Relaxed surfaces of Ba7Ga6C36 (P-62m)

Miller indices refer to the conventional cell with roughly a = 7.5 Å, c = 15.3 Å. A slab's termination, or an adsorbate's site, needn't be the most stable one. Unless it was free, the lattice is the bulk crystal's, which may come from another functional.

A (0001) slab (14 Ba, 72 C and 12 Ga atoms), relaxed in r2SCAN+rVV10:
98
Lattice="7.4573 0 0 0 12.9164 0 0 0 31.1708" pbc="T T F"
Ba 0.016 0 8.114
C 4.965 1.441 10.45
C 2.487 2.879 10.429
C 4.969 2.878 10.436
C 7.456 2.882 10.441
C 1.244 3.596 10.423
C 3.728 3.593 10.417
C 6.213 3.596 10.43
C 1.243 5.026 10.406
C 3.727 5.027 10.404
C 6.213 5.027 10.403
C 2.485 5.742 10.402
C 4.971 5.743 10.395
C 7.456 5.744 10.398
C 2.485 7.175 10.402
C 4.971 7.174 10.395
C 7.456 7.173 10.398
C 1.243 7.89 10.406
C 3.727 7.89 10.404
C 6.213 7.889 10.403
C 1.244 9.321 10.423
C 3.728 9.324 10.417
C 6.213 9.321 10.43
C 2.487 10.038 10.429
C 4.969 10.038 10.436
C 7.456 10.035 10.441
C 4.965 11.475 10.45
C 1.249 0.724 10.52
C 3.728 0.723 10.466
C 6.207 0.724 10.509
C 0 1.446 10.516
C 2.492 1.44 10.451
C 0 11.47 10.516
C 2.492 11.476 10.451
C 1.249 12.192 10.52
C 3.728 12.193 10.466
C 6.207 12.193 10.509
Ba 2.481 4.285 13.149
Ba 6.206 6.458 13.134
Ba 2.481 8.631 13.149
Ba 2.474 0 13.172
Ba 6.208 2.126 13.16
Ba 6.208 10.791 13.16
Ga 1.234 6.458 15.538
Ga 3.722 6.458 15.544
Ga 4.962 0 15.633
Ga 7.451 0 15.627
Ga 1.236 2.154 15.603
Ga 3.723 2.153 15.608
Ga 4.964 4.305 15.568
Ga 7.451 4.305 15.562
Ga 4.964 8.612 15.568
Ga 7.451 8.611 15.562
Ga 1.236 10.763 15.603
Ga 3.723 10.763 15.608
Ba 2.477 0 18.036
Ba 6.21 2.173 18.022
Ba 2.479 4.332 18.011
Ba 6.203 6.458 17.999
Ba 2.479 8.584 18.011
Ba 6.21 10.743 18.022
C 2.484 2.863 20.741
C 4.973 2.862 20.748
C 1.24 3.58 20.734
C 3.727 3.576 20.73
C 6.216 3.579 20.742
C 1.236 5.017 20.721
C 3.729 5.012 20.655
C 6.221 5.018 20.719
C 0 5.735 20.705
C 2.479 5.735 20.661
C 4.978 5.734 20.651
C 0 7.181 20.705
C 2.479 7.182 20.661
C 4.978 7.182 20.651
C 1.236 7.899 20.721
C 3.729 7.904 20.655
C 6.221 7.898 20.719
C 1.24 9.336 20.734
C 3.727 9.34 20.73
C 6.216 9.337 20.742
C 2.484 10.054 20.741
C 4.973 10.054 20.748
C 1.242 0.715 20.776
C 3.727 0.714 20.773
C 6.214 0.716 20.769
C 2.484 1.431 20.767
C 4.971 1.432 20.765
C 7.456 1.432 20.767
C 7.456 2.865 20.754
C 7.456 10.051 20.754
C 2.484 11.485 20.767
C 4.971 11.484 20.765
C 7.456 11.485 20.767
C 1.242 12.201 20.776
C 3.727 12.202 20.773
C 6.214 12.2 20.769
Ba 3.745 6.458 23.056

A (0001) slab (7 Ba, 36 C and 6 Ga atoms), relaxed in r2SCAN+rVV10 with the first 9 atoms held:
49
Lattice="7.4573 0 0 -3.7286 6.4582 0 0 0 28.6356" pbc="T T F"
Ba 2.486 0 13.15
Ba -1.243 2.153 13.15
Ba 2.485 4.305 13.15
Ga 0 0 15.585
Ga 4.972 0 15.585
Ga 1.243 2.153 15.585
Ga 3.729 2.153 15.585
Ga -2.486 4.305 15.585
Ga 0 4.305 15.585
Ba 0 0 8.037
C 3.728 0.719 10.436
C 2.492 1.438 10.432
C 4.966 1.439 10.432
C -0.001 2.877 10.432
C 2.487 2.87 10.436
C 4.971 2.869 10.436
C -1.242 3.588 10.436
C 1.242 3.589 10.436
C 3.728 3.581 10.432
C -1.237 5.02 10.432
C 1.237 5.019 10.432
C 0 5.739 10.436
C 1.25 0.722 10.48
C 6.207 0.722 10.48
C 0 1.443 10.48
C 3.729 5.015 10.48
C -2.479 5.736 10.48
C 2.479 5.737 10.48
Ba 2.482 0 17.998
Ba -1.241 2.149 17.998
Ba 2.488 4.309 17.998
C 1.243 0.717 20.741
C 3.728 0.717 20.74
C 6.214 0.718 20.741
C 0 1.435 20.741
C 2.486 1.435 20.74
C 4.972 1.435 20.74
C 0 2.87 20.74
C 2.486 2.871 20.74
C 4.972 2.87 20.74
C -1.243 3.587 20.74
C 1.243 3.588 20.74
C 3.728 3.588 20.74
C -1.243 5.023 20.74
C 1.243 5.023 20.74
C 3.728 5.023 20.741
C -2.485 5.741 20.741
C -0.001 5.741 20.74
C 2.486 5.74 20.741

A (10-12) slab (21 Ba, 108 C and 18 Ga atoms), relaxed in r2SCAN+rVV10 with the first 69 atoms held:
147
Lattice="7.4573 0 0 0 20.0773 0 0 0 31.2157" pbc="T T F"
Ba 2.486 7.749 12.23
Ga 1.243 4.499 12.312
Ga 3.729 4.499 12.312
Ba 2.485 1.25 12.392
C 0 10.718 12.843
C 0 17.401 12.844
C 2.49 10.751 12.876
C 4.968 10.751 12.876
C 2.481 17.436 12.877
C 4.977 17.436 12.877
C 1.248 10.254 13.395
C 3.728 10.289 13.427
C 6.209 10.254 13.395
C 1.239 16.939 13.396
C 6.218 16.939 13.395
C 3.729 16.973 13.428
Ba 6.214 6.363 13.879
Ga 0 3.114 13.96
Ga 4.972 3.114 13.96
Ba 6.215 19.942 14.041
C 1.248 9.327 14.498
C 6.209 9.327 14.498
C 3.728 9.365 14.527
C 1.243 16.017 14.492
C 3.728 16.015 14.496
C 6.215 16.017 14.492
C 0 8.863 15.05
C 0 15.559 15.038
C 2.486 15.555 15.041
C 4.971 15.555 15.042
C 2.49 8.902 15.077
C 4.968 8.901 15.077
Ba 2.485 4.979 15.526
Ga 1.243 1.729 15.608
Ga 3.729 1.729 15.608
Ba 0 11.768 15.608
Ba 2.485 18.556 15.689
C 2.49 14.634 16.139
C 4.968 14.634 16.139
C 0 7.977 16.177
C 2.486 7.98 16.174
C 4.971 7.98 16.174
C 0 14.672 16.166
C 1.243 7.518 16.724
C 3.728 7.521 16.72
C 6.215 7.519 16.724
C 1.248 14.208 16.718
C 3.728 14.171 16.689
C 6.209 14.208 16.718
Ba 6.215 3.594 17.175
Ga 0 0.344 17.256
Ga 4.972 0.344 17.256
Ba 6.214 17.172 17.337
C 1.239 6.596 17.82
C 3.729 6.563 17.787
C 6.218 6.596 17.82
C 3.728 13.247 17.789
C 1.248 13.281 17.821
C 6.209 13.281 17.821
C 2.481 6.099 18.339
C 4.977 6.099 18.339
C 2.49 12.785 18.34
C 4.968 12.784 18.34
C 0 6.134 18.371
C 0 12.818 18.373
Ba 2.485 2.208 18.823
Ga 1.243 19.036 18.904
Ga 3.729 19.036 18.904
Ba 2.486 15.787 18.985
Ba 1.129 13.785 7.549
Ba 2.402 4.165 7.895
C 6.21 1.757 8.162
C 1.233 1.84 8.356
C 3.723 1.862 8.36
C 4.965 1.186 8.608
C 7.45 1.174 8.606
C 2.481 1.248 8.751
Ga 1.127 7.863 8.921
Ga 3.422 7.117 9.172
C 2.481 0.074 9.595
C 4.967 0.094 9.575
C 7.455 0.084 9.574
C 4.972 13.525 9.579
C 2.494 13.694 9.747
C 0 13.698 9.763
C 3.732 13.079 10.148
C 1.235 19.662 10.089
C 3.729 19.673 10.096
C 6.211 19.692 10.098
Ba 6.005 9.448 10.171
C 6.211 13.141 10.188
C 1.243 13.229 10.3
Ba 4.209 15.866 10.261
Ba 6.207 3.043 10.438
Ga 0.131 6.194 10.625
Ga 5.052 6.177 10.723
C 1.237 18.735 11.18
C 3.729 18.776 11.212
C 6.215 18.754 11.185
C 3.727 12.147 11.263
C 1.246 12.181 11.298
C 6.212 12.199 11.297
C 2.48 18.315 11.746
C 7.455 18.297 11.731
C 0.002 11.716 11.816
C 2.486 11.687 11.8
C 4.966 11.715 11.816
C 4.975 18.348 11.769
C 4.975 5.188 19.447
C 0.002 11.819 19.4
C 2.486 11.848 19.415
C 4.966 11.82 19.4
C 2.48 5.221 19.469
C 7.455 5.238 19.485
C 6.212 11.337 19.919
C 1.246 11.355 19.918
C 1.237 4.8 20.035
C 3.729 4.759 20.004
C 6.215 4.781 20.03
C 3.727 11.389 19.953
Ga 5.052 17.358 20.493
Ga 0.131 17.341 20.591
Ba 6.207 0.415 20.777
C 1.243 10.307 20.916
Ba 4.209 7.67 20.955
C 6.211 10.394 21.028
Ba 6.005 14.087 21.045
C 6.211 3.844 21.118
C 1.235 3.874 21.127
C 3.729 3.862 21.119
C 3.732 10.457 21.068
C 0 9.837 21.453
C 2.494 9.842 21.468
C 2.481 3.385 21.621
C 4.967 3.364 21.641
C 7.455 3.374 21.642
C 4.972 10.01 21.636
Ga 3.422 16.418 22.044
Ga 1.127 15.672 22.294
C 2.481 2.21 22.465
C 4.965 2.272 22.608
C 7.45 2.284 22.61
C 1.233 1.618 22.86
C 3.723 1.596 22.856
C 6.21 1.701 23.054
Ba 2.402 19.371 23.321
Ba 1.129 9.75 23.667

A (11-23) slab (28 Ba, 144 C and 24 Ga atoms), relaxed in r2SCAN+rVV10 with the first 79 atoms held:
196
Lattice="12.9164 0 0 6.4582 19.0102 0 0 0 27.3732" pbc="T T F"
C 1.437 0.585 11.405
C 2.87 0.587 11.402
C 5.738 0.628 11.425
C 7.179 0.628 11.425
C 10.046 0.587 11.402
C 11.479 0.585 11.405
C 5.738 13.268 11.401
C 7.179 13.268 11.401
C 10.046 13.303 11.433
C 11.479 13.301 11.436
C 14.354 13.301 11.436
C 15.787 13.303 11.433
Ga 4.305 6.214 12.422
Ga 8.611 6.214 12.422
Ga 12.916 6.214 12.422
C 5.017 12.534 12.41
C 7.899 12.534 12.41
C 9.333 12.572 12.437
C 12.198 12.573 12.438
C 13.634 12.573 12.438
C 16.5 12.572 12.437
C 7.176 18.866 12.406
C 10.042 18.867 12.407
C 11.475 18.904 12.434
C 14.357 18.904 12.434
C 15.791 18.867 12.407
C 18.657 18.866 12.406
Ba 6.458 8.914 12.851
Ba 10.763 8.915 12.85
Ba 15.07 8.915 12.85
Ba 4.305 2.782 12.999
Ba 8.612 2.782 12.999
Ba 12.916 2.782 13
Ga 2.153 5.483 13.427
Ga 6.458 5.483 13.427
Ga 10.764 5.483 13.427
C 5.738 11.8 13.419
C 7.179 11.8 13.419
C 10.047 11.841 13.443
C 11.479 11.843 13.439
C 14.354 11.843 13.439
C 15.786 11.841 13.443
C 7.896 18.138 13.409
C 9.328 18.135 13.411
C 16.505 18.135 13.411
C 17.937 18.138 13.409
C 12.196 18.17 13.444
C 13.637 18.17 13.444
Ba 6.458 14.622 13.93
C 9.329 11.109 14.448
C 12.196 11.074 14.416
C 13.637 11.074 14.416
C 16.504 11.109 14.448
C 7.179 17.445 14.44
C 10.046 17.403 14.417
C 11.479 17.402 14.42
C 14.354 17.402 14.42
C 15.787 17.403 14.417
C 18.654 17.445 14.44
C 5.021 11.107 14.451
C 7.895 11.107 14.451
Ga 2.153 4.02 15.437
Ga 6.458 4.02 15.437
Ga 10.764 4.02 15.437
C 11.475 10.34 15.425
C 14.357 10.34 15.425
C 7.899 16.71 15.449
C 9.333 16.673 15.422
C 12.198 16.672 15.421
C 13.634 16.672 15.421
C 16.5 16.673 15.422
C 17.934 16.71 15.449
C 5.74 10.379 15.452
C 7.176 10.379 15.452
C 10.042 10.378 15.452
C 15.791 10.378 15.452
Ba 4.305 6.721 15.865
Ba 8.612 6.721 15.865
Ba 12.916 6.72 15.866
C 12.271 15.305 8.386
C 13.562 15.305 8.386
Ba 6.458 18.264 8.381
C 3.642 3.106 8.742
C 9.274 3.106 8.742
C 12.252 3.095 8.709
C 13.581 3.095 8.709
C 4.96 3.125 8.754
C 7.956 3.125 8.754
C 9.275 15.845 8.812
C 16.558 15.845 8.812
C 7.957 15.978 8.89
C 17.876 15.978 8.89
Ba 12.916 11.311 9.447
C 11.447 14.701 9.381
C 14.386 14.701 9.381
C 1.441 2.189 9.505
C 2.862 2.192 9.512
C 5.748 2.222 9.529
C 7.169 2.222 9.529
C 10.055 2.192 9.512
C 11.475 2.189 9.505
Ba 4.297 11.383 9.513
Ba 8.62 11.383 9.513
C 10.044 14.896 9.527
C 15.789 14.896 9.527
Ba 2.148 5.325 9.623
Ba 10.768 5.325 9.623
Ba 6.458 5.354 9.641
Ga 6.458 8.922 9.591
Ga 10.754 8.893 9.583
Ga 15.079 8.893 9.583
C 5.742 15.033 9.645
C 7.174 15.033 9.645
C 0.715 1.364 10.436
C 3.591 1.354 10.426
C 5.016 1.369 10.43
C 7.9 1.369 10.43
C 9.325 1.354 10.426
C 12.201 1.364 10.436
Ga 4.308 7.978 10.432
Ga 8.608 7.978 10.432
Ga 12.916 7.972 10.439
C 12.198 14.002 10.407
C 13.635 14.002 10.407
C 9.324 14.133 10.51
C 16.509 14.133 10.51
C 5.02 14.157 10.52
C 7.896 14.157 10.52
Ba 12.916 17.014 10.492
Ba 2.16 0.427 16.298
Ba 6.458 0.433 16.29
Ba 10.756 0.427 16.298
Ga 4.307 3.144 16.47
Ga 8.61 3.144 16.47
Ga 12.916 3.141 16.474
C 3.595 9.696 16.476
C 5.021 9.696 16.474
C 7.895 9.696 16.474
C 9.321 9.696 16.476
C 12.202 9.691 16.471
C 13.631 9.691 16.471
C 5.746 16.147 16.546
C 7.171 16.147 16.546
C 10.049 16.107 16.514
C 11.475 16.096 16.506
C 14.358 16.096 16.506
C 15.784 16.107 16.514
C 5.742 8.944 17.453
C 7.174 8.944 17.453
C 10.044 8.95 17.46
C 15.789 8.95 17.46
C 11.479 8.955 17.467
C 14.354 8.955 17.467
C 12.202 15.63 17.644
C 13.631 15.63 17.644
C 7.899 15.69 17.688
C 9.322 15.662 17.666
C 16.511 15.662 17.666
C 17.934 15.69 17.688
C 3.594 8.057 18.322
C 5.021 8.053 18.316
C 7.896 8.053 18.316
C 9.322 8.057 18.322
C 12.202 8.066 18.335
C 13.631 8.066 18.335
Ba 12.916 12.838 18.559
Ga 4.31 1.602 18.656
Ga 8.606 1.602 18.656
Ga 12.916 1.613 18.664
C 2.821 6.975 18.829
C 5.79 6.964 18.816
C 7.127 6.964 18.816
C 10.096 6.975 18.829
C 11.432 6.98 18.839
C 14.401 6.98 18.839
C 10.049 15.27 18.842
C 11.477 15.251 18.841
C 14.355 15.251 18.841
C 15.784 15.27 18.842
C 5.748 15.37 18.883
C 7.169 15.37 18.883
Ba 2.157 4.32 19.123
Ba 6.458 4.311 19.131
Ba 10.759 4.32 19.123
Ga 6.458 0.778 19.636
Ga 2.162 0.819 19.653
Ga 10.755 0.819 19.653
C 9.275 15.188 20.036
C 16.558 15.188 20.036
C 12.239 15.165 20.076
C 13.594 15.165 20.076
C 7.963 15.27 20.066
C 17.869 15.27 20.066
Ba 10.77 17.435 20.761
Ba 15.063 17.435 20.761
Ba 6.458 17.553 20.809

A (10-10) slab (14 Ba, 72 C and 12 Ga atoms), relaxed in r2SCAN+rVV10 with the first 44 atoms held:
98
Lattice="7.4573 0 0 0 15.3708 0 0 0 29.4351" pbc="T T F"
C 0 2.535 12.207
C 2.481 2.583 12.209
C 4.977 2.583 12.209
C 0 12.836 12.207
C 2.481 12.788 12.209
C 4.977 12.788 12.209
C 1.239 2.536 12.926
C 6.218 2.536 12.926
C 3.729 2.583 12.93
C 1.239 12.835 12.926
C 3.729 12.788 12.93
C 6.218 12.835 12.926
Ba 2.485 5.25 13.642
Ga 0 7.685 13.641
Ga 4.972 7.685 13.641
Ba 2.485 10.121 13.642
C 1.243 2.535 14.358
C 3.728 2.536 14.363
C 6.215 2.535 14.359
C 1.243 12.836 14.358
C 3.728 12.835 14.363
C 6.215 12.836 14.359
C 0 2.536 15.072
C 2.486 2.535 15.076
C 4.971 2.535 15.077
C 0 12.835 15.072
C 2.486 12.836 15.076
C 4.971 12.836 15.077
Ba 6.214 5.25 15.793
Ga 1.243 7.685 15.794
Ga 3.729 7.685 15.794
Ba 6.214 10.121 15.793
C 2.49 2.536 16.51
C 4.968 2.536 16.509
C 0 2.583 16.506
C 0 12.788 16.506
C 2.49 12.835 16.51
C 4.968 12.835 16.509
C 3.728 2.535 17.229
C 1.248 2.583 17.226
C 6.209 2.583 17.226
C 1.248 12.788 17.226
C 3.728 12.836 17.229
C 6.209 12.788 17.226
Ba 1.181 4.556 6.52
C 4.965 2.598 7.858
C 0.006 2.746 7.93
C 2.467 2.767 7.924
C 3.727 2.614 8.597
C 6.205 2.581 8.599
C 1.24 2.659 8.659
Ba 2.522 10.601 8.717
Ba 4.934 14.955 8.81
Ga 0.26 7.534 8.882
Ga 5.254 7.822 9.285
C 3.725 12.699 10.041
C 6.212 12.898 10.029
C 6.213 2.467 10.061
C 1.243 2.559 10.096
C 3.722 2.554 10.063
C 1.235 12.543 10.06
C 0.004 12.814 10.744
C 0.001 2.492 10.781
C 4.966 2.504 10.773
C 2.485 2.573 10.785
C 2.481 12.687 10.768
C 4.974 12.808 10.761
Ba 6.242 5.235 11.062
Ba 6.313 10.227 11.114
Ga 1.215 7.73 11.309
Ga 3.721 7.791 11.301
Ga 4.944 7.641 18.126
Ga 7.449 7.58 18.134
Ba 2.584 5.143 18.321
Ba 2.514 10.136 18.374
C 1.245 2.562 18.674
C 3.733 2.557 18.691
C 6.21 2.684 18.667
C 6.214 12.798 18.65
C 1.237 12.867 18.663
C 3.729 12.879 18.654
C 4.971 12.812 19.34
C 2.483 2.473 19.406
C 7.454 2.672 19.394
C 4.964 2.827 19.375
C 7.45 12.817 19.372
C 2.484 12.903 19.374
Ga 1.526 7.549 20.15
Ba 1.206 0.416 20.625
Ga 3.989 7.837 20.553
Ba 6.251 4.77 20.718
C 4.969 12.712 20.776
C 2.476 12.79 20.837
C 7.455 12.757 20.838
C 3.734 12.625 21.505
C 6.196 12.604 21.511
C 1.236 12.772 21.577
Ba 4.91 10.814 22.915

A (10-10) slab (21 Ba, 108 C and 18 Ga atoms), relaxed in r2SCAN+rVV10 with the first 37 atoms held:
147
Lattice="7.4573 0 0 0 15.3708 0 0 0 35.8934" pbc="T T F"
Ba 6.214 5.25 15.793
Ga 1.243 7.685 15.794
Ga 3.729 7.685 15.794
Ba 6.214 10.121 15.793
C 2.49 2.536 16.51
C 4.968 2.536 16.509
C 0 2.583 16.506
C 0 12.788 16.506
C 2.49 12.835 16.51
C 4.968 12.835 16.509
C 3.728 2.535 17.229
C 1.248 2.583 17.226
C 6.209 2.583 17.226
C 1.248 12.788 17.226
C 3.728 12.836 17.229
C 6.209 12.788 17.226
Ba 0 0 17.947
Ba 2.486 5.25 17.947
Ga 0 7.685 17.947
Ga 4.972 7.685 17.947
Ba 2.486 10.121 17.947
C 3.728 2.535 18.665
C 1.248 2.583 18.667
C 6.209 2.583 18.667
C 1.248 12.788 18.667
C 3.728 12.836 18.665
C 6.209 12.788 18.667
C 2.49 2.536 19.384
C 4.968 2.536 19.384
C 0 2.583 19.388
C 0 12.788 19.388
C 2.49 12.835 19.384
C 4.968 12.835 19.384
Ba 6.214 5.25 20.1
Ga 1.243 7.685 20.099
Ga 3.729 7.685 20.099
Ba 6.214 10.121 20.1
Ba 1.241 4.477 6.6
C 4.966 2.583 7.923
C 2.467 2.648 7.989
C 0.006 2.671 8
C 1.24 2.495 8.714
C 3.725 2.477 8.654
C 6.205 2.458 8.656
Ba 2.495 10.609 8.738
Ba 4.915 14.915 8.748
Ga 0.262 7.493 8.8
Ga 5.307 7.72 9.301
C 6.212 2.196 10.105
C 1.24 2.297 10.144
C 3.721 2.293 10.11
C 1.237 12.558 10.103
C 3.736 12.691 10.081
C 6.217 12.941 10.056
C 0 2.202 10.831
C 4.964 2.205 10.817
C 2.484 2.278 10.834
C 2.486 12.731 10.805
C 0.01 12.89 10.771
C 4.976 12.887 10.793
Ba 6.257 4.969 10.852
Ba 6.286 10.319 11.007
Ga 1.139 7.689 11.168
Ga 3.707 7.721 11.19
C 0.006 12.944 12.227
C 2.489 12.911 12.244
C 4.973 12.924 12.243
C 2.486 2.288 12.259
C 4.968 2.277 12.253
C 7.454 2.271 12.258
C 1.245 12.93 12.944
C 3.731 12.924 12.948
C 6.22 12.937 12.941
C 1.24 2.337 12.959
C 3.729 2.336 12.958
C 6.211 2.325 12.959
Ba 2.49 5.233 13.384
Ga 4.973 7.678 13.444
Ba 2.48 10.113 13.386
Ga 0.004 7.65 13.485
C 3.728 2.447 14.382
C 6.212 2.433 14.378
C 1.243 2.452 14.38
C 1.245 12.888 14.373
C 3.73 12.892 14.378
C 6.217 12.901 14.371
C 2.487 2.497 15.08
C 4.969 2.484 15.083
C 7.456 2.488 15.081
C 0.001 12.869 15.078
C 2.488 12.862 15.079
C 4.972 12.873 15.079
C 0.001 2.502 20.816
C 2.488 2.509 20.814
C 4.972 2.498 20.814
C 2.487 12.874 20.813
C 4.969 12.887 20.81
C 7.456 12.883 20.812
C 1.245 2.483 21.521
C 3.73 2.479 21.516
C 6.217 2.47 21.522
C 1.243 12.918 21.514
C 3.728 12.924 21.511
C 6.212 12.938 21.515
Ga 0.004 7.72 22.408
Ga 4.973 7.693 22.45
Ba 2.48 5.257 22.507
Ba 2.49 10.138 22.51
C 1.245 2.441 22.949
C 3.731 2.447 22.945
C 1.24 13.034 22.934
C 3.729 13.035 22.935
C 6.211 13.046 22.935
C 6.22 2.434 22.952
C 2.489 2.46 23.65
C 2.486 13.083 23.635
C 4.968 13.094 23.641
C 7.454 13.099 23.636
C 0.006 2.427 23.666
C 4.973 2.447 23.651
Ga 3.707 7.65 24.703
Ga 1.139 7.681 24.725
Ba 6.286 5.052 24.887
Ba 6.257 10.402 25.041
C 0.01 2.481 25.123
C 4.976 2.484 25.1
C 2.486 2.64 25.088
C 2.484 13.093 25.06
C 0 13.169 25.062
C 4.964 13.165 25.076
C 1.24 13.074 25.749
C 6.217 2.43 25.838
C 3.736 2.68 25.812
C 1.237 2.813 25.79
C 3.721 13.078 25.783
C 6.212 13.175 25.788
Ga 5.307 7.651 26.593
Ba 4.915 0.456 27.145
Ga 0.262 7.878 27.093
Ba 2.495 4.762 27.156
C 1.24 12.876 27.179
C 3.725 12.894 27.24
C 6.205 12.913 27.237
C 0.006 12.699 27.893
C 2.467 12.723 27.904
C 4.966 12.788 27.97
Ba 1.241 10.894 29.293
